Relaxed structures from a DFT study of CH2NH2 adsorbed on Si-terminated Mo3Si(110)

They can include metastable forms and reference structures, such as a clean host or a free molecule. Learned potentials proposed many of the starting structures, and made any amorphous part.

A slab (CH4Mo48NSi24), relaxed in rev-vdW-DF2 with the first 32 atoms held:
78
Lattice="11.9807 0 0 -3.9936 11.2955 0 0 0 22.5" pbc="T T F"
Si 5.99 0 6
Si 9.984 1.412 6
Si 1.997 2.824 6
Si 5.99 4.236 6
Si -1.997 5.648 6
Si 1.997 7.06 6
Si 5.99 8.472 6
Si -1.997 9.884 6
Mo 0.499 0.706 6.865
Mo 3.494 0.706 6.865
Mo -0.499 3.53 6.865
Mo 8.486 3.53 6.865
Mo 4.493 6.354 6.865
Mo 7.488 6.354 6.865
Mo 0.499 9.178 6.865
Mo 3.494 9.178 6.865
Mo 7.987 0.706 7.729
Mo 5.99 2.118 7.729
Mo 3.994 3.53 7.729
Mo 1.997 4.942 7.729
Mo 0 6.354 7.729
Mo -1.997 7.766 7.729
Mo 7.987 9.178 7.729
Mo 5.99 10.589 7.729
Mo 1.498 2.118 8.594
Mo 10.483 2.118 8.594
Mo 6.489 4.942 8.594
Mo 9.485 4.942 8.594
Mo 2.496 7.766 8.594
Mo 5.491 7.766 8.594
Mo -1.498 10.589 8.594
Mo 1.498 10.589 8.594
Si 0.009 0.011 9.433
Si 3.991 1.411 9.441
Si 7.994 2.84 9.44
Si -0.01 4.224 9.438
Si 3.994 5.653 9.438
Si 7.98 7.05 9.434
Si 0.009 8.48 9.437
Si 3.989 9.868 9.433
Mo 9.431 0.617 10.314
Mo 6.555 0.783 10.304
Mo 2.541 3.616 10.314
Mo 1.454 6.261 10.323
Mo -1.442 6.438 10.317
Mo -2.556 9.092 10.32
Mo 6.551 9.26 10.321
Mo 5.425 3.477 10.354
Mo 6.001 6.359 11.147
Mo 1.987 0.7 11.157
Mo 0.002 2.113 11.16
Mo 9.984 3.524 11.159
Mo 7.996 4.953 11.159
Mo 3.998 7.768 11.159
Mo 1.999 9.185 11.153
Mo -0.004 10.582 11.156
Mo 4.414 2.008 12.033
Mo 7.538 2.166 12.082
Mo 0.446 4.857 12.099
Mo 3.579 5.103 12.14
Mo 8.442 7.702 12.11
Mo -0.466 7.83 12.105
Mo 4.448 10.527 12.1
Mo 7.535 10.655 12.105
Si 6.034 0.07 12.682
Si 9.941 1.346 12.685
Si 2.066 2.907 12.692
Si -1.944 5.707 12.689
Si 1.919 7.017 12.675
Si 6.036 8.533 12.691
Si -2.045 9.819 12.691
Si 6.051 4.183 12.772
N 4.16 5.298 14.348
H 4.266 6.312 14.458
C 5.474 4.62 14.57
H 3.439 4.989 15.007
H 5.316 3.696 15.144
H 6.171 5.27 15.122

A slab (CH4Mo48NSi24), relaxed in rev-vdW-DF2 with the first 32 atoms held:
78
Lattice="11.9807 0 0 -3.9936 11.2955 0 0 0 22.5" pbc="T T F"
Si 5.99 0 6
Si 9.984 1.412 6
Si 1.997 2.824 6
Si 5.99 4.236 6
Si -1.997 5.648 6
Si 1.997 7.06 6
Si 5.99 8.472 6
Si -1.997 9.884 6
Mo 0.499 0.706 6.865
Mo 3.494 0.706 6.865
Mo -0.499 3.53 6.865
Mo 8.486 3.53 6.865
Mo 4.493 6.354 6.865
Mo 7.488 6.354 6.865
Mo 0.499 9.178 6.865
Mo 3.494 9.178 6.865
Mo 7.987 0.706 7.729
Mo 5.99 2.118 7.729
Mo 3.994 3.53 7.729
Mo 1.997 4.942 7.729
Mo 0 6.354 7.729
Mo -1.997 7.766 7.729
Mo 7.987 9.178 7.729
Mo 5.99 10.589 7.729
Mo 1.498 2.118 8.594
Mo 10.483 2.118 8.594
Mo 6.489 4.942 8.594
Mo 9.485 4.942 8.594
Mo 2.496 7.766 8.594
Mo 5.491 7.766 8.594
Mo -1.498 10.589 8.594
Mo 1.498 10.589 8.594
Si 0 0.005 9.438
Si 3.987 1.402 9.433
Si 7.996 2.833 9.437
Si -0.005 4.22 9.433
Si 4.003 5.659 9.432
Si 7.984 7.059 9.442
Si 0.007 8.488 9.44
Si 3.983 9.872 9.438
Mo 9.441 0.614 10.323
Mo 6.545 0.79 10.317
Mo 5.431 3.444 10.32
Mo 2.557 3.612 10.321
Mo 1.444 6.265 10.314
Mo -1.432 6.431 10.304
Mo 6.535 9.264 10.315
Mo -2.562 9.125 10.353
Mo 2.007 0.712 11.146
Mo 0.004 2.12 11.159
Mo 9.986 3.537 11.153
Mo 7.983 4.934 11.156
Mo 5.98 6.348 11.157
Mo 3.996 7.76 11.159
Mo 1.997 9.171 11.158
Mo 0.009 10.6 11.158
Mo 8.408 7.657 12.033
Mo 4.449 2.054 12.11
Mo 7.521 2.182 12.105
Mo 0.454 4.879 12.1
Mo 3.541 5.007 12.105
Mo -0.45 7.814 12.082
Mo 4.439 10.505 12.099
Mo 7.573 10.75 12.141
Si 6.043 0.059 12.689
Si 9.906 1.369 12.676
Si 2.043 2.885 12.69
Si 5.942 4.171 12.691
Si -1.953 5.718 12.682
Si 1.954 6.994 12.685
Si 6.059 8.554 12.692
Si -1.936 9.832 12.772
N -3.834 10.936 14.349
H 0.242 0.654 14.478
C -2.506 10.28 14.568
H 7.43 10.598 14.998
H -1.815 10.952 15.101
H -2.643 9.364 15.158

A slab (CH4Mo48NSi24), relaxed in rev-vdW-DF2 with the first 32 atoms held:
78
Lattice="11.9807 0 0 -3.9936 11.2955 0 0 0 22.5" pbc="T T F"
Si 5.99 0 6
Si 9.984 1.412 6
Si 1.997 2.824 6
Si 5.99 4.236 6
Si -1.997 5.648 6
Si 1.997 7.06 6
Si 5.99 8.472 6
Si -1.997 9.884 6
Mo 0.499 0.706 6.865
Mo 3.494 0.706 6.865
Mo -0.499 3.53 6.865
Mo 8.486 3.53 6.865
Mo 4.493 6.354 6.865
Mo 7.488 6.354 6.865
Mo 0.499 9.178 6.865
Mo 3.494 9.178 6.865
Mo 7.987 0.706 7.729
Mo 5.99 2.118 7.729
Mo 3.994 3.53 7.729
Mo 1.997 4.942 7.729
Mo 0 6.354 7.729
Mo -1.997 7.766 7.729
Mo 7.987 9.178 7.729
Mo 5.99 10.589 7.729
Mo 1.498 2.118 8.594
Mo 10.483 2.118 8.594
Mo 6.489 4.942 8.594
Mo 9.485 4.942 8.594
Mo 2.496 7.766 8.594
Mo 5.491 7.766 8.594
Mo -1.498 10.589 8.594
Mo 1.498 10.589 8.594
Si 0.016 0.013 9.437
Si 3.996 1.414 9.428
Si 7.988 2.846 9.432
Si -0.008 4.229 9.434
Si 4.014 5.655 9.431
Si 7.98 7.049 9.437
Si 0.008 8.491 9.439
Si 3.987 9.874 9.434
Mo 9.433 0.616 10.312
Mo 6.537 0.787 10.309
Mo 2.551 3.604 10.31
Mo 1.437 6.272 10.317
Mo -1.442 6.443 10.318
Mo -2.552 9.097 10.323
Mo 6.555 9.26 10.317
Mo 5.416 3.431 10.381
Mo 0.001 2.118 11.148
Mo 2 9.18 11.15
Mo 2.01 0.719 11.173
Mo 9.995 3.536 11.155
Mo 8.002 4.954 11.165
Mo 5.999 6.363 11.157
Mo 4.002 7.78 11.155
Mo 0.01 10.608 11.174
Mo 7.574 2.186 12.041
Mo 3.522 5.051 12.031
Mo 0.447 4.885 12.107
Mo 8.443 7.702 12.111
Mo -0.453 7.839 12.101
Mo 4.466 10.528 12.106
Mo 7.543 10.655 12.101
Mo 4.382 1.971 12.233
Si 6.078 0.047 12.679
Si 9.957 1.349 12.68
Si 2.013 2.92 12.685
Si 6.024 4.237 12.711
Si -1.939 5.722 12.693
Si 1.949 7.012 12.681
Si 6.043 8.539 12.691
Si -2.039 9.821 12.69
N 4.744 2.494 14.43
C 5.292 3.888 14.49
H 4.457 4.576 14.708
H 5.446 1.834 14.778
H 3.907 2.399 15.013
H 6.031 3.997 15.302

A slab (CH4Mo48NSi24), relaxed in rev-vdW-DF2 with the first 32 atoms held:
78
Lattice="11.9807 0 0 -3.9936 11.2955 0 0 0 22.5" pbc="T T F"
Si 5.99 0 6
Si 9.984 1.412 6
Si 1.997 2.824 6
Si 5.99 4.236 6
Si -1.997 5.648 6
Si 1.997 7.06 6
Si 5.99 8.472 6
Si -1.997 9.884 6
Mo 0.499 0.706 6.865
Mo 3.494 0.706 6.865
Mo -0.499 3.53 6.865
Mo 8.486 3.53 6.865
Mo 4.493 6.354 6.865
Mo 7.488 6.354 6.865
Mo 0.499 9.178 6.865
Mo 3.494 9.178 6.865
Mo 7.987 0.706 7.729
Mo 5.99 2.118 7.729
Mo 3.994 3.53 7.729
Mo 1.997 4.942 7.729
Mo 0 6.354 7.729
Mo -1.997 7.766 7.729
Mo 7.987 9.178 7.729
Mo 5.99 10.589 7.729
Mo 1.498 2.118 8.594
Mo 10.483 2.118 8.594
Mo 6.489 4.942 8.594
Mo 9.485 4.942 8.594
Mo 2.496 7.766 8.594
Mo 5.491 7.766 8.594
Mo -1.498 10.589 8.594
Mo 1.498 10.589 8.594
Si 0.021 0.008 9.432
Si 3.986 1.403 9.437
Si 7.994 2.843 9.437
Si -0.004 4.225 9.434
Si 4.008 5.662 9.439
Si 7.988 7.063 9.428
Si 0 8.493 9.432
Si 3.987 9.874 9.434
Mo 9.418 0.627 10.312
Mo 6.546 0.795 10.317
Mo 5.434 3.45 10.323
Mo 2.562 3.612 10.318
Mo 1.44 6.271 10.318
Mo -1.446 6.43 10.31
Mo 6.551 9.249 10.31
Mo -2.564 9.073 10.381
Mo 9.983 3.53 11.147
Mo 2.004 0.725 11.165
Mo 0.001 2.13 11.155
Mo 7.995 4.958 11.172
Mo 6.004 6.369 11.173
Mo 3.994 7.769 11.15
Mo 2.008 9.19 11.155
Mo 0.007 10.601 11.155
Mo -0.406 7.828 12.033
Mo 7.525 10.693 12.044
Mo 4.447 2.056 12.111
Mo 7.531 2.191 12.101
Mo 0.462 4.872 12.107
Mo 3.548 5.01 12.101
Mo 4.445 10.544 12.106
Mo 8.385 7.611 12.231
Si 6.036 0.072 12.691
Si 9.934 1.365 12.68
Si 2.047 2.904 12.693
Si 5.946 4.176 12.69
Si -1.912 5.693 12.684
Si 1.968 6.999 12.681
Si 6.006 8.569 12.68
Si -2.007 9.919 12.708
N 8.769 8.126 14.426
C -2.057 9.081 14.475
H -1.138 8.495 14.655
H 7.925 8.593 14.771
H 8.94 7.306 15.017
H -2.156 9.798 15.306
